Relaxed structures: I-42m Ag2ZnSnS4(001) on P-43m Cu3VSe4(100)

2 cells of Ag2ZnSnS4(001) on 2 of Cu3VSe4(100), with [1-10] along [011]; the film is strained by +1.8% and +1.8% in the plane and −2.2% along its normal. The learned potential PET-MAD placed the film on the substrate, for up to three pairs of terminations. DFT then relaxed up to 6 Å on each side of the interface, with the rest of the substrate held and the rest of the film rigid, and the same atoms of each slab alone.

The interface (16 Ag, 24 Cu, 32 S, 32 Se, 8 Sn, 8 V and 8 Zn atoms), relaxed in r2SCAN+rVV10:
128
Lattice="5.5464 5.5464 0 -5.5464 5.5464 0 0 0 57.6" pbc="T T F"
Cu 2.764 2.769 6.628
Se -1.466 4.08 7.721
Se 1.457 7.002 7.718
Se 1.376 1.379 7.776
Se -1.387 9.703 7.776
Cu -0.022 2.81 9.112
Cu -2.738 5.523 9.109
Cu 2.727 5.563 9.111
Cu 0.015 8.27 9.11
V 2.77 8.315 9.084
V 2.768 2.768 9.171
Se 1.412 4.126 10.487
Se -1.422 6.956 10.486
Se 4.125 6.958 10.465
Se 1.412 9.669 10.464
Cu -2.773 2.773 11.893
Cu 2.773 2.773 11.893
Se 1.415 1.415 13.308
Se -1.415 4.131 13.308
Se 4.131 4.131 13.308
Se 1.415 6.962 13.308
V -2.773 2.773 14.666
Cu 0 2.773 14.666
V 2.773 2.773 14.666
Cu -2.773 5.546 14.666
Cu 2.773 5.546 14.666
Cu 0 8.32 14.666
Se -1.415 1.415 16.024
Se -4.131 4.131 16.024
Se 1.415 4.131 16.024
Se -1.415 6.962 16.024
Cu -2.773 2.773 17.439
Cu 2.773 2.773 17.439
Se 1.415 1.415 18.855
Se -1.415 4.131 18.855
Se 4.131 4.131 18.855
Se 1.415 6.962 18.855
V -2.773 2.773 20.212
Cu 0 2.773 20.212
V 2.773 2.773 20.212
Cu -2.773 5.546 20.212
Cu 2.773 5.546 20.212
Cu 0 8.32 20.212
Se -1.415 1.415 21.57
Se -4.131 4.131 21.57
Se 1.415 4.131 21.57
Se -1.415 6.962 21.57
Cu -2.771 2.776 22.983
Cu 2.777 2.777 22.981
Se 1.406 1.414 24.383
Se -1.413 4.135 24.395
Se 4.146 4.145 24.383
Se 1.416 6.97 24.399
V -2.771 2.781 25.744
V 2.776 2.78 25.732
Cu 2.762 5.541 25.749
Cu -2.754 5.567 25.747
Cu 0.015 2.796 25.756
Cu -0.01 8.311 25.759
Se -1.43 1.437 27.116
Se -4.11 4.128 27.115
Se 1.489 4.073 27.124
Se -1.486 7.035 27.127
Cu -2.764 2.79 28.577
Ag 0.014 5.563 28.756
Ag 0.01 0.018 29.056
S 3.953 4.002 29.937
S -3.936 7.129 29.937
S -1.527 4.107 29.996
S 1.544 7.023 29.999
Sn 0.038 2.768 31.346
Zn 2.83 5.516 31.335
Zn -2.814 5.615 31.333
Sn -0.022 8.361 31.347
S -4.132 4.226 32.71
S 1.411 4.231 32.72
S -1.398 6.901 32.72
S 4.145 6.907 32.711
Ag 0.004 0.018 34.315
Ag -2.769 2.794 34.313
Ag 2.777 2.794 34.313
Ag 0.004 5.564 34.315
S 1.36 1.429 35.915
S -1.34 4.143 35.916
S 1.36 6.976 35.915
S -1.34 9.689 35.916
Zn 0.014 2.79 37.283
Sn -2.76 5.562 37.285
Sn 2.786 5.562 37.285
Zn 0.014 8.336 37.283
S -1.352 1.447 38.653
S 1.363 4.144 38.654
S -1.352 6.994 38.653
S 1.363 9.69 38.654
Ag 0.004 0.021 40.252
Ag -2.769 2.791 40.254
Ag 2.777 2.791 40.254
Ag 0.004 5.567 40.252
S -1.414 4.202 41.854
S 4.133 4.202 41.854
S -4.113 6.916 41.855
S 1.434 6.916 41.855
Sn 0.013 2.789 43.224
Zn -2.759 5.563 43.222
Zn 2.787 5.563 43.222
Sn 0.013 8.335 43.224
S -4.125 4.221 44.592
S 1.421 4.221 44.592
S -1.411 6.917 44.593
S 4.136 6.917 44.593
Ag 0.004 0.018 46.193
Ag -2.769 2.794 46.191
Ag 2.777 2.794 46.191
Ag 0.004 5.564 46.193
S 1.365 1.466 47.796
S -1.363 4.128 47.796
S 1.365 7.012 47.796
S -1.363 9.674 47.796
Zn 0.004 2.799 49.212
Sn -2.773 5.571 49.16
Sn 2.774 5.571 49.16
Zn 0.004 8.345 49.212
S -1.148 1.199 50.58
S -4.402 4.402 50.581
S 1.145 4.402 50.581
S -1.148 6.745 50.58
Ag -2.767 2.808 50.961
Ag 2.78 2.808 50.961

The strained slab of I-42m Ag2ZnSnS4(001) alone (16 Ag, 32 S, 8 Sn and 8 Zn atoms), relaxed in r2SCAN+rVV10:
64
Lattice="5.5464 5.5464 0 -5.5464 5.5464 0 0 0 34.56" pbc="T T F"
Ag 0.007 0.023 6.53
Ag 0.007 5.569 6.53
S -1.618 3.967 6.955
S 3.928 3.966 6.955
S -3.913 7.17 6.956
S 1.634 7.17 6.956
Zn -2.766 5.568 8.322
Zn 2.781 5.568 8.322
Sn 0.007 2.795 8.374
Sn 0.007 8.341 8.374
S -4.13 4.237 9.742
S 1.416 4.237 9.742
S -1.404 6.9 9.742
S 4.142 6.9 9.742
Ag 0 0.016 11.343
Ag -2.774 2.793 11.34
Ag 2.773 2.792 11.34
Ag 0 5.563 11.343
S 1.355 1.428 12.942
S -1.344 4.141 12.944
S 1.355 6.974 12.942
S -1.344 9.688 12.944
Zn 0.009 2.788 14.31
Sn -2.765 5.561 14.312
Sn 2.782 5.561 14.312
Zn 0.01 8.334 14.31
S -1.356 1.446 15.68
S 1.358 4.142 15.682
S -1.356 6.992 15.68
S 1.358 9.688 15.682
Ag 0 0.019 17.279
Ag -2.774 2.789 17.282
Ag 2.773 2.789 17.282
Ag 0 5.566 17.279
S -1.418 4.201 18.881
S 4.129 4.201 18.881
S -4.117 6.914 18.883
S 1.429 6.914 18.883
Zn -2.764 5.561 20.25
Zn 2.783 5.561 20.25
Sn 0.008 2.788 20.251
Sn 0.008 8.334 20.251
S -4.129 4.219 21.619
S 1.417 4.219 21.619
S -1.415 6.915 21.621
S 4.131 6.915 21.621
Ag 0 0.016 23.221
Ag -2.774 2.793 23.218
Ag 2.773 2.792 23.218
Ag 0 5.563 23.221
S 1.36 1.464 24.824
S -1.367 4.126 24.823
S 1.36 7.011 24.824
S -1.367 9.672 24.823
Zn 0 2.797 26.239
Sn -2.777 5.57 26.188
Sn 2.769 5.57 26.188
Zn 0 8.344 26.239
S -1.152 1.197 27.608
S 1.14 4.4 27.608
S -1.152 6.744 27.608
S 1.14 9.946 27.608
Ag -2.771 2.807 27.988
Ag 2.775 2.807 27.988
